Relaxed structures from a DFT study of In at the coincidence interface of Cu(111) with β-Si3N4(0001)

They can include metastable forms and reference structures, such as a clean host or a free molecule. Learned potentials proposed many of the starting structures, and made any amorphous part.

A slab (Cu59InN32Si24), relaxed in r2SCAN with the first 23 atoms held:
116
Lattice="7.5849 0 0 -3.7924 6.5687 0 0 0 37.65" pbc="T T F"
N 2.398 0.211 15.464
N 6.218 1.977 15.464
Si 0.215 2.674 15.516
N 0.006 4.386 15.549
N 2.779 4.402 15.464
Si -1.581 5.061 15.516
Si 1.384 5.423 15.516
Si 2.376 1.151 16.909
Si 5.415 1.488 16.909
N 1.024 2.183 16.947
N 3.798 2.197 16.91
Si 3.604 3.951 16.909
N -2.411 4.607 16.947
N 1.406 6.37 16.947
Cu 0.073 2.856 18.585
Cu -1.353 5.094 18.585
Cu 1.298 5.21 18.585
Cu 3.698 0.677 18.944
Cu 5.165 2.87 18.944
Cu 2.532 3.043 18.944
Cu 1.276 0.68 18.962
Cu 6.373 0.77 18.962
Cu 3.747 5.14 18.962
N 0.006 4.386 6.497
N 2.367 0.26 6.712
N 6.192 1.925 6.712
N 2.837 4.404 6.712
Si -0.025 2.709 6.966
Si 1.473 5.197 6.966
Si -1.43 5.251 6.966
Si 2.404 1.184 8.116
Si 5.373 1.495 8.116
Si 3.619 3.911 8.116
N 3.798 2.196 8.156
N 1.031 2.269 8.218
N -2.34 4.557 8.218
N 1.327 6.332 8.218
N 2.35 0.248 9.64
N 6.21 1.916 9.64
N 0.006 4.386 9.645
N 2.835 4.425 9.64
Si 0.184 2.659 9.695
Si -1.579 5.095 9.695
Si 1.413 5.404 9.695
Si 2.412 1.17 11.1
Si 5.38 1.509 11.1
N 1.013 2.193 11.131
N 3.798 2.196 11.111
Si 3.603 3.91 11.1
N -2.397 4.61 11.131
N 1.402 6.355 11.131
N 2.387 0.226 12.563
N 6.211 1.96 12.563
Si 0.203 2.672 12.588
N 0.006 4.386 12.589
N 2.797 4.404 12.563
Si -1.577 5.072 12.588
Si 1.392 5.414 12.588
Si 2.409 1.169 14.017
Si 5.383 1.507 14.017
N 1.01 2.185 14.037
N 3.798 2.196 14.043
Si 3.603 3.913 14.017
N -2.403 4.617 14.038
N 1.41 6.357 14.037
Cu 0.005 4.384 20.651
Cu -1.216 2.213 20.939
Cu 1.266 2.207 20.928
Cu -2.512 4.38 20.926
Cu 2.495 4.412 20.941
Cu -1.266 6.526 20.938
Cu 1.259 6.565 20.926
Cu 0.005 0.006 20.982
Cu 3.796 2.195 20.96
Cu 0.001 1.474 23.007
Cu 2.522 1.455 22.99
Cu 5.066 1.467 22.99
Cu -1.25 3.664 22.956
Cu 1.245 3.665 22.961
Cu 3.784 3.665 22.991
Cu -2.528 5.84 23.004
Cu 0 5.827 22.954
Cu 2.52 5.846 23.005
Cu 3.791 0.729 25.037
Cu 2.516 2.924 25.038
Cu 5.054 2.932 25.037
Cu -1.265 5.111 25.039
Cu 1.253 0.736 25.061
Cu 6.317 0.732 25.065
Cu -0.006 2.931 25.055
Cu 1.252 5.117 25.052
Cu 3.789 5.121 25.059
Cu 2.52 0.002 27.097
Cu 5.048 0.005 27.12
Cu 7.576 0.006 27.141
Cu 1.252 2.195 27.113
Cu 3.784 2.193 27.099
Cu 6.312 2.197 27.111
Cu -2.532 4.388 27.105
Cu -0.015 4.389 27.125
Cu 2.52 4.389 27.1
Cu 2.5 1.457 29.141
Cu 3.777 3.67 29.139
Cu -0.016 1.498 29.194
Cu 5.048 1.463 29.157
Cu -1.266 3.665 29.19
Cu 1.234 3.668 29.17
Cu -2.507 5.826 29.178
Cu -0.016 5.831 29.191
Cu 2.49 5.829 29.192
Cu 3.786 0.753 31.141
Cu 5.031 2.905 31.14
Cu 1.239 0.687 31.152
Cu 6.304 0.73 31.159
Cu 3.812 5.143 31.151
In 2.362 3.007 31.591

A slab (Cu59InN32Si24), relaxed in r2SCAN with the first 23 atoms held:
116
Lattice="7.5849 0 0 -3.7924 6.5687 0 0 0 37.65" pbc="T T F"
N 2.398 0.211 15.464
N 6.218 1.977 15.464
Si 0.215 2.674 15.516
N 0.006 4.386 15.549
N 2.779 4.402 15.464
Si -1.581 5.061 15.516
Si 1.384 5.423 15.516
Si 2.376 1.151 16.909
Si 5.415 1.488 16.909
N 1.024 2.183 16.947
N 3.798 2.197 16.91
Si 3.604 3.951 16.909
N -2.411 4.607 16.947
N 1.406 6.37 16.947
Cu 0.073 2.856 18.585
Cu -1.353 5.094 18.585
Cu 1.298 5.21 18.585
Cu 3.698 0.677 18.944
Cu 5.165 2.87 18.944
Cu 2.532 3.043 18.944
Cu 1.276 0.68 18.962
Cu 6.373 0.77 18.962
Cu 3.747 5.14 18.962
N 0.006 4.386 6.496
N 2.367 0.259 6.712
N 6.192 1.926 6.712
N 2.836 4.405 6.712
Si -0.024 2.71 6.966
Si -1.431 5.25 6.966
Si 1.473 5.198 6.966
Si 2.404 1.183 8.116
Si 5.373 1.495 8.116
Si 3.618 3.911 8.116
N 3.798 2.196 8.155
N 1.031 2.269 8.218
N -2.34 4.557 8.218
N 1.327 6.333 8.218
N 2.35 0.248 9.64
N 6.21 1.916 9.64
N 0.006 4.386 9.644
N 2.835 4.425 9.64
Si 0.184 2.659 9.695
Si -1.579 5.095 9.695
Si 1.413 5.404 9.695
Si 2.412 1.17 11.1
Si 5.381 1.509 11.1
N 1.013 2.192 11.131
N 3.798 2.196 11.11
Si 3.603 3.91 11.1
N -2.397 4.611 11.131
N 1.402 6.355 11.131
N 2.387 0.226 12.563
N 6.211 1.96 12.563
Si 0.203 2.672 12.588
N 0.006 4.386 12.588
N 2.797 4.404 12.563
Si -1.577 5.072 12.588
Si 1.392 5.414 12.588
Si 2.409 1.169 14.017
Si 5.383 1.508 14.017
N 1.01 2.185 14.038
N 3.798 2.196 14.043
Si 3.603 3.913 14.017
N -2.402 4.617 14.038
N 1.41 6.356 14.038
Cu 0.002 4.387 20.651
Cu 5.049 0 20.925
Cu -1.218 2.216 20.938
Cu 1.263 2.211 20.925
Cu -2.515 4.384 20.928
Cu 2.49 4.417 20.938
Cu -1.269 6.531 20.942
Cu 0.003 0.009 20.98
Cu 3.794 2.199 20.958
Cu -0.003 1.479 23.004
Cu 2.516 1.464 22.991
Cu 5.06 1.474 22.985
Cu -1.254 3.671 22.959
Cu 1.242 3.669 22.958
Cu 3.775 3.672 22.992
Cu -2.535 5.846 23.007
Cu -0.005 5.832 22.957
Cu 2.516 5.851 23.002
Cu 3.783 0.741 25.034
Cu -0.005 2.937 25.046
Cu 5.044 2.94 25.035
Cu -1.277 5.121 25.039
Cu 1.25 5.12 25.044
Cu 1.241 0.749 25.066
Cu 6.307 0.742 25.051
Cu 2.509 2.932 25.054
Cu 3.776 5.132 25.065
Cu 2.5 0.02 27.09
Cu 5.045 0.004 27.096
Cu 7.553 0.025 27.141
Cu -1.268 2.208 27.086
Cu 1.253 2.221 27.149
Cu 3.781 2.2 27.109
Cu -0.007 4.388 27.094
Cu 2.505 4.385 27.132
Cu 5.03 4.403 27.099
Cu 5.084 1.448 29.13
Cu -1.297 3.695 29.105
Cu -0.059 5.847 29.104
Cu -0.001 1.521 29.198
Cu 2.532 1.47 29.165
Cu 3.78 3.642 29.163
Cu 2.477 5.812 29.194
Cu -2.557 5.857 29.166
In 1.007 3.805 30.322
Cu 4.03 0.538 31.126
Cu 5.34 2.813 31.126
Cu 6.494 0.631 31.169
Cu 1.4 0.691 31.154
Cu 3.887 5.011 31.153
Cu 2.992 2.649 31.337

A slab (Cu60InN32Si24), relaxed in r2SCAN with the first 23 atoms held:
117
Lattice="7.5849 0 0 -3.7924 6.5687 0 0 0 37.65" pbc="T T F"
N 2.398 0.211 15.464
N 6.218 1.977 15.464
Si 0.215 2.674 15.516
N 0.006 4.386 15.549
N 2.779 4.402 15.464
Si -1.581 5.061 15.516
Si 1.384 5.423 15.516
Si 2.376 1.151 16.909
Si 5.415 1.488 16.909
N 1.024 2.183 16.947
N 3.798 2.197 16.91
Si 3.604 3.951 16.909
N -2.411 4.607 16.947
N 1.406 6.37 16.947
Cu 0.073 2.856 18.585
Cu -1.353 5.094 18.585
Cu 1.298 5.21 18.585
Cu 3.698 0.677 18.944
Cu 5.165 2.87 18.944
Cu 2.532 3.043 18.944
Cu 1.276 0.68 18.962
Cu 6.373 0.77 18.962
Cu 3.747 5.14 18.962
In 4.489 1.064 5.228
N -0.01 4.412 6.491
N 2.432 0.298 6.697
N 2.792 4.392 6.701
Si 1.519 5.425 6.706
N 6.176 1.974 6.752
Si -0.027 2.788 6.998
Si -1.414 5.267 6.965
Si 2.407 1.211 8.138
N 3.81 2.217 8.126
Si 3.587 3.947 8.093
Si 5.384 1.499 8.198
N 1.01 2.253 8.223
N -2.368 4.621 8.203
N 1.377 6.354 8.211
N 2.359 0.264 9.636
N -0.002 4.401 9.625
N 2.825 4.412 9.632
N 6.214 1.952 9.672
Si 0.192 2.684 9.712
Si -1.584 5.11 9.692
Si 1.417 5.412 9.653
Si 2.417 1.179 11.109
Si 5.381 1.504 11.122
N 1.019 2.201 11.136
N 3.803 2.201 11.101
Si 3.6 3.917 11.095
N -2.404 4.627 11.123
N 1.408 6.352 11.116
N 2.389 0.23 12.561
N 6.213 1.96 12.571
Si 0.204 2.676 12.596
N 0.003 4.389 12.577
N 2.797 4.403 12.558
Si -1.579 5.076 12.586
Si 1.393 5.415 12.579
Si 2.411 1.17 14.022
Si 5.382 1.506 14.025
N 1.013 2.187 14.037
N 3.799 2.197 14.036
Si 3.601 3.915 14.018
N -2.404 4.619 14.032
N 1.409 6.355 14.031
Cu 0.005 4.386 20.653
Cu -1.215 2.215 20.941
Cu 1.266 2.209 20.926
Cu -2.512 4.383 20.926
Cu 2.494 4.415 20.94
Cu -1.267 6.527 20.94
Cu 1.258 6.567 20.927
Cu 0.004 0.008 20.981
Cu 3.797 2.197 20.958
Cu 0.002 1.476 23.006
Cu 2.522 1.459 22.987
Cu 5.066 1.47 22.989
Cu -1.251 3.669 22.96
Cu 1.244 3.669 22.956
Cu 3.783 3.668 22.988
Cu -2.528 5.843 23.007
Cu -0.002 5.831 22.959
Cu 2.52 5.849 23.005
Cu 3.791 0.736 25.037
Cu -0.003 2.936 25.05
Cu 2.515 2.93 25.035
Cu 5.053 2.937 25.037
Cu 1.252 5.12 25.049
Cu 1.254 0.741 25.061
Cu 6.318 0.736 25.062
Cu -1.266 5.115 25.051
Cu 3.789 5.124 25.061
Cu 2.519 0.011 27.103
Cu 5.047 0.01 27.11
Cu 7.574 0.012 27.141
Cu -1.272 2.204 27.1
Cu 1.252 2.205 27.111
Cu 3.782 2.201 27.096
Cu -2.535 4.394 27.112
Cu -0.011 4.391 27.124
Cu 2.516 4.393 27.1
Cu 2.497 1.464 29.137
Cu 5.059 1.465 29.137
Cu 3.776 3.683 29.137
Cu -0.016 1.511 29.185
Cu -1.264 3.673 29.186
Cu 1.234 3.675 29.188
Cu -2.512 5.838 29.184
Cu -0.016 5.835 29.186
Cu 2.482 5.833 29.186
Cu 1.247 0.744 31.134
Cu 6.307 0.741 31.135
Cu 3.778 0.785 31.123
Cu 2.553 2.911 31.123
Cu 5.004 2.911 31.123
Cu 3.781 5.125 31.135
